Relaxed point defects in MgSiO3 (P21/c)

Each is one defect in a periodic cell, named by the atoms that it adds and removes. Nearby atoms may have rearranged, and its site needn't be the most stable one. Unless it was free, the lattice is the bulk crystal's, which may come from another functional.

One interstitial Cl atom (ClMg16O48Si16, charge -1), loosely relaxed in r2SCAN:
81
Lattice="8.1879 0 5.0276 1.1866 8.8099 -5.0276 -1.1866 8.8099 5.0276" pbc="T T T"
Mg 2.968 8.915 -2.71
O 1.407 11.501 -1.771
O 3.819 7.407 -1.581
Si 5.414 7.373 -1.294
O 1.56 8.975 -1.28
O 1.41 5.784 -1.165
O 6.162 8.766 -1.118
Si 0.691 10.259 -0.902
Mg 2.399 4.275 -0.237
Mg 2.345 7.459 -0.162
Mg 2.271 13.104 -0.248
O 5.685 6.363 -0.02
O 3.662 11.196 -0.018
Mg 7.042 10.047 0.139
O 0.81 1.517 0.735
O 0.844 10.603 0.721
O 3.205 5.829 0.904
O 3.181 14.579 0.873
O 3.322 8.758 1.005
Si 8.668 7.373 1.097
Si 4.78 5.805 1.249
Si 4.002 10.175 1.228
O 7.962 11.586 1.174
O 0.937 13.113 1.238
Si 4.758 14.529 1.207
O 1.298 3.915 1.27
O 0.876 7.497 1.253
O 5.448 4.375 1.446
O 7.828 8.683 1.402
O 5.434 13.092 1.379
O 0.896 16.204 1.359
Si 0.173 2.823 1.583
O 5.574 10.182 1.562
Si 0.092 11.81 1.599
O 7.939 6.139 1.904
Mg 1.757 5.714 2.324
Mg 1.791 8.909 2.313
Mg 1.756 14.585 2.351
O 3.053 1.878 2.49
O 5.09 6.845 2.489
O 3.1 10.747 2.507
O 5.028 15.5 2.481
Mg 6.403 3.028 2.582
Mg 6.471 11.876 2.602
Mg 6.459 8.696 2.796
O 0.201 11.481 3.245
O 2.616 7.36 3.417
O 2.711 4.392 3.534
Si 7.999 5.847 3.518
O 2.702 13.231 3.474
Si 8.007 14.821 3.472
O 7.335 1.388 3.714
Si 3.343 2.941 3.718
O 7.123 4.523 3.679
O 0.414 8.928 3.716
O 7.316 10.31 3.704
Si 3.401 11.823 3.717
O 7.178 13.448 3.653
O 0.242 5.866 3.779
Si 4.188 7.402 3.766
O 4.931 2.864 4
O 4.842 8.835 4.012
O 4.978 11.862 4.034
Si -0.467 10.189 4.099
O 7.343 7.206 4.271
O 7.265 15.732 4.617
Mg 1.165 7.423 4.852
Mg 5.69 4.331 5.026
O 4.489 6.333 4.988
O 2.508 11.243 4.996
Mg 5.785 10.313 5.066
Mg 5.877 13.451 5.18
Si 7.454 7.59 5.979
O 2.149 8.745 5.995
O 6.814 9.053 6.036
Cl 7.362 5.303 6.214
Si 2.792 10.18 6.224
O 6.715 11.894 6.221
O 4.373 10.243 6.546
O 6.55 7.239 7.403
Mg 5.345 8.778 7.574

One interstitial Cl atom (ClMg16O48Si16, charge +1), relaxed in r2SCAN:
81
Lattice="8.1879 0 5.0276 1.1866 8.8099 -5.0276 -1.1866 8.8099 5.0276" pbc="T T T"
Mg 2.934 8.879 -2.763
O 3.808 7.187 -1.815
O 1.441 11.519 -1.682
O 1.435 5.786 -1.323
O 6.084 8.576 -1.205
O 1.656 8.965 -1.238
Si 0.764 10.23 -0.827
Mg 2.323 7.335 -0.286
Mg 2.291 13.095 -0.286
Mg 2.297 4.298 -0.216
O 5.728 6.169 -0.165
Cl 4.702 8.81 -0.004
O 3.657 11.451 0.17
Mg 7.064 10.288 0.292
O 0.813 1.695 0.824
Si 8.622 7.39 0.831
O 0.84 10.462 0.84
O 3.211 14.57 0.817
O 3.232 5.877 0.867
Si 4.799 14.51 1.08
Si 4.815 5.796 1.205
O 0.896 7.399 1.192
O 7.728 8.655 1.241
O 3.308 9.04 1.203
O 0.962 13.014 1.204
O 0.822 16.217 1.204
O 0.989 4.264 1.255
O 7.951 11.836 1.328
O 5.503 13.139 1.45
Si 3.997 10.525 1.488
O 5.482 4.403 1.566
Si 0.157 2.981 1.687
O 7.945 6.101 1.686
Si 0.124 11.744 1.668
O 5.575 10.436 1.823
Mg 1.807 5.781 2.331
Mg 1.656 8.923 2.319
Mg 1.742 14.485 2.257
O 5.166 15.553 2.297
O 5.11 6.948 2.361
O 3.09 1.862 2.671
Mg 6.393 3.029 2.701
O 3.03 10.872 2.736
Mg 6.451 8.743 2.766
Mg 6.456 11.947 2.774
Si 8.043 5.83 3.345
O 0.215 11.515 3.333
O 2.628 7.417 3.388
Si 8.075 14.687 3.363
O 2.718 4.408 3.466
Si 4.2 15.901 3.544
O 2.696 13.29 3.579
O 0.278 5.851 3.725
Si 4.217 7.408 3.699
O 7.304 1.412 3.84
Si 3.384 3.014 3.828
O 7.21 4.547 3.776
O 0.343 8.958 3.769
O 7.377 10.215 3.829
O 7.237 13.417 3.827
Si 3.398 11.918 3.95
O 4.907 8.798 4.054
O 4.967 2.932 4.165
O 7.387 7.116 4.207
Si -0.483 10.25 4.194
O 4.987 11.86 4.214
O 7.36 15.968 4.192
O 4.521 6.238 4.831
Mg 1.194 7.453 4.846
Mg 5.902 4.512 5.246
Mg 5.818 10.169 5.211
O 2.49 11.383 5.229
Mg 5.909 13.335 5.318
Si 7.496 7.372 5.864
O 2.106 8.823 6.006
O 6.672 8.665 6.289
O 6.735 11.769 6.334
Si 2.796 10.213 6.361
O 6.797 6.108 6.726
O 4.385 10.204 6.67
Mg 5.361 8.7 7.738

One interstitial Cl atom (ClMg16O48Si16, charge +3), loosely relaxed in r2SCAN:
81
Lattice="8.1879 0 5.0276 1.1866 8.8099 -5.0276 -1.1866 8.8099 5.0276" pbc="T T T"
Mg 2.96 9.023 -2.732
O 3.85 7.445 -1.653
O 1.395 11.524 -1.705
O 1.433 5.882 -1.329
Si 5.411 7.299 -1.256
O 1.578 8.986 -1.298
O 6.162 8.689 -1.025
Si 0.714 10.244 -0.853
Mg 2.245 4.303 -0.363
Mg 2.252 13.069 -0.268
Mg 2.334 7.468 -0.223
O 5.657 6.18 -0.014
O 3.705 11.147 0.034
Mg 6.984 10.119 0.207
O 0.893 1.638 0.849
O 3.105 5.795 0.831
Si 8.691 7.368 0.838
O 0.782 10.506 0.808
O 3.18 14.619 0.843
O 3.281 8.705 1.04
O 0.946 4.195 1.167
Si 4.646 5.735 1.203
O 0.784 7.402 1.186
O 0.981 13.085 1.228
Si 4.719 14.382 1.248
O 0.897 16.233 1.207
O 7.856 8.65 1.252
Si 3.983 10.111 1.285
O 7.922 11.72 1.29
Si 4.384 2.6 1.424
O 5.371 12.968 1.509
O 5.087 4.177 1.583
Si 0.128 2.919 1.653
O 7.943 6.103 1.679
O 5.552 10.057 1.699
Si 0.158 11.809 1.668
Mg 1.667 5.675 2.259
Mg 1.697 8.872 2.252
Mg 1.765 14.63 2.289
O 3.22 2.174 2.491
O 5.049 6.747 2.457
O 5.064 15.431 2.497
O 3.097 10.717 2.558
Mg 6.599 8.636 2.722
Mg 6.407 11.765 2.698
Mg 6.655 3.025 2.909
Si 8.046 5.896 3.348
O 0.24 11.533 3.331
Si 8.015 14.609 3.31
O 2.516 7.211 3.354
O 2.74 13.304 3.396
O 2.704 4.442 3.596
O 0.212 5.745 3.674
Si 4.052 7.028 3.714
O 0.404 8.944 3.739
Si 3.401 11.887 3.665
O 7.174 13.331 3.718
O 7.192 4.639 3.81
O 7.299 10.178 3.83
O 7.396 1.415 3.874
Si 3.422 3.049 3.901
O 5.018 2.976 4.181
O 7.302 7.185 4.165
Si -0.389 10.236 4.215
O 4.954 11.812 4.159
O 7.386 15.899 4.203
O 4.474 8.627 4.276
Mg 1.02 7.294 4.713
O 4.505 6.042 4.942
O 2.48 11.445 5.007
Mg 5.927 13.369 5.202
Mg 5.891 4.468 5.323
Mg 5.94 10.336 5.312
Si 7.402 7.38 5.847
Cl 3.591 8.339 5.77
O 2.162 8.862 5.767
O 6.489 8.637 6.26
O 6.756 11.911 6.351
O 6.719 6.087 6.686
O 4.513 10.539 6.693
Mg 5.422 8.709 7.915

One interstitial Cl atom (ClMg16O48Si16, atomic moments summing to 0.9 μB), loosely relaxed in r2SCAN:
81
Lattice="8.1879 0 5.0276 1.1866 8.8099 -5.0276 -1.1866 8.8099 5.0276" pbc="T T T"
Mg 2.974 8.897 -2.699
O 1.408 11.471 -1.783
O 3.811 7.386 -1.586
Si 5.4 7.379 -1.283
O 1.552 8.955 -1.274
O 1.408 5.789 -1.191
O 6.119 8.781 -1.085
Si 0.694 10.243 -0.889
Mg 2.392 4.268 -0.277
Mg 2.363 7.455 -0.166
Mg 2.298 13.108 -0.217
O 5.684 6.337 -0.035
O 3.655 11.236 -0.002
Mg 7.006 10.063 0.128
O 0.814 1.498 0.724
O 0.849 10.591 0.73
O 3.193 5.805 0.906
O 3.204 14.589 0.883
O 3.326 8.769 0.992
Si 8.672 7.417 1.054
O 1.193 3.912 1.214
Si 4.776 5.796 1.247
Si 3.992 10.19 1.228
O 7.926 11.56 1.183
O 0.941 13.105 1.239
Si 4.78 14.561 1.225
O 0.893 7.504 1.252
O 0.893 16.204 1.343
O 7.823 8.709 1.398
O 5.48 13.14 1.423
O 5.442 4.369 1.471
Si 0.12 2.736 1.588
O 5.561 10.208 1.571
Si 0.093 11.804 1.603
O 7.942 6.159 1.842
Mg 1.808 8.936 2.322
Mg 1.759 14.584 2.341
Mg 1.792 5.776 2.363
O 3.035 1.89 2.491
O 5.091 6.856 2.473
O 3.094 10.734 2.524
O 5.054 15.583 2.466
Mg 6.402 3.008 2.602
Mg 6.46 11.882 2.627
Mg 6.43 8.733 2.76
O 0.194 11.474 3.253
O 2.63 7.38 3.426
O 2.681 4.389 3.5
Si 8.01 5.862 3.466
O 2.707 13.228 3.465
Si 8.026 14.823 3.514
O 7.315 1.368 3.716
Si 3.334 2.95 3.716
O 7.129 4.548 3.684
O 0.39 8.904 3.69
O 7.313 10.293 3.737
Si 3.398 11.819 3.726
O 7.178 13.48 3.717
O 0.255 5.879 3.795
Si 4.206 7.403 3.766
O 4.921 2.893 4.013
O 4.871 8.825 4.036
Si -0.483 10.17 4.079
O 4.975 11.853 4.05
O 7.345 7.184 4.296
O 7.321 15.926 4.502
Mg 1.174 7.441 4.863
Mg 5.67 4.395 5.01
O 4.51 6.309 4.97
O 2.501 11.259 5.015
Mg 5.781 10.299 5.1
Mg 5.837 13.399 5.201
Si 7.503 7.655 5.93
O 2.138 8.755 5.998
O 6.814 9.065 6.139
Si 2.791 10.182 6.236
O 6.713 11.883 6.236
Cl 7.528 5.189 6.263
O 4.369 10.218 6.57
O 6.538 6.989 7.184
Mg 5.322 8.687 7.61

One interstitial Cl atom (ClMg16O48Si16, charge +2, atomic moments summing to 0.9 μB), loosely relaxed in r2SCAN:
81
Lattice="8.1879 0 5.0276 1.1866 8.8099 -5.0276 -1.1866 8.8099 5.0276" pbc="T T T"
Mg 2.813 8.956 -2.703
O 1.422 11.504 -1.704
O 3.823 7.416 -1.638
O 1.438 5.859 -1.333
Si 5.395 7.313 -1.258
O 1.528 8.954 -1.255
O 6.125 8.712 -1.005
Si 0.701 10.248 -0.846
Mg 2.24 4.292 -0.347
Mg 2.332 7.442 -0.202
Mg 2.29 13.049 -0.249
O 5.649 6.175 -0.038
O 3.699 11.188 0.021
Mg 6.997 10.122 0.208
O 3.115 5.779 0.827
Si 8.623 7.332 0.844
O 0.794 10.491 0.811
O 0.863 1.636 0.851
O 3.183 14.611 0.853
O 3.311 8.718 0.998
O 0.979 4.197 1.198
Si 4.657 5.731 1.203
O 0.813 7.386 1.224
O 0.998 13.053 1.233
Si 4.748 14.477 1.219
O 0.821 16.162 1.221
O 7.799 8.617 1.28
Si 3.997 10.129 1.254
O 7.933 11.756 1.288
Si 4.45 2.592 1.433
O 5.127 4.164 1.529
O 5.403 13.057 1.488
O 5.567 10.149 1.628
Si 0.134 2.931 1.66
O 7.903 6.06 1.69
Si 0.154 11.785 1.662
Mg 1.73 5.696 2.295
Mg 1.749 8.863 2.27
Mg 1.766 14.599 2.294
O 3.273 2.194 2.487
O 5.073 6.681 2.451
O 3.091 10.701 2.533
O 5.07 15.493 2.494
Mg 6.401 11.796 2.672
Mg 6.498 8.676 2.754
Mg 6.711 3.014 2.924
O 0.226 11.512 3.336
Si 8.014 14.606 3.32
Si 8.046 5.888 3.359
O 2.599 7.297 3.369
O 2.699 13.251 3.43
O 2.719 4.459 3.596
O 0.218 5.727 3.679
Si 4.18 7.241 3.728
O 0.411 8.93 3.738
Si 3.393 11.844 3.667
O 7.176 13.327 3.732
O 7.214 4.621 3.837
O 7.31 10.227 3.805
O 7.387 1.377 3.887
Si 3.446 3.072 3.891
O 4.905 8.682 3.998
O 4.951 11.806 4.13
O 5.039 3.005 4.18
O 7.35 7.166 4.198
Si -0.4 10.21 4.219
O 7.363 15.886 4.206
Mg 0.997 7.249 4.704
O 4.516 6.185 4.962
O 2.525 11.341 5.02
Mg 5.867 10.204 5.212
Mg 5.903 13.32 5.204
Mg 5.88 4.518 5.314
Cl 3.292 8.557 5.74
Si 7.428 7.373 5.871
O 1.764 8.666 5.925
O 6.539 8.636 6.299
O 6.764 11.885 6.334
O 6.737 6.076 6.698
O 4.59 10.554 6.737
Mg 5.334 8.735 7.848
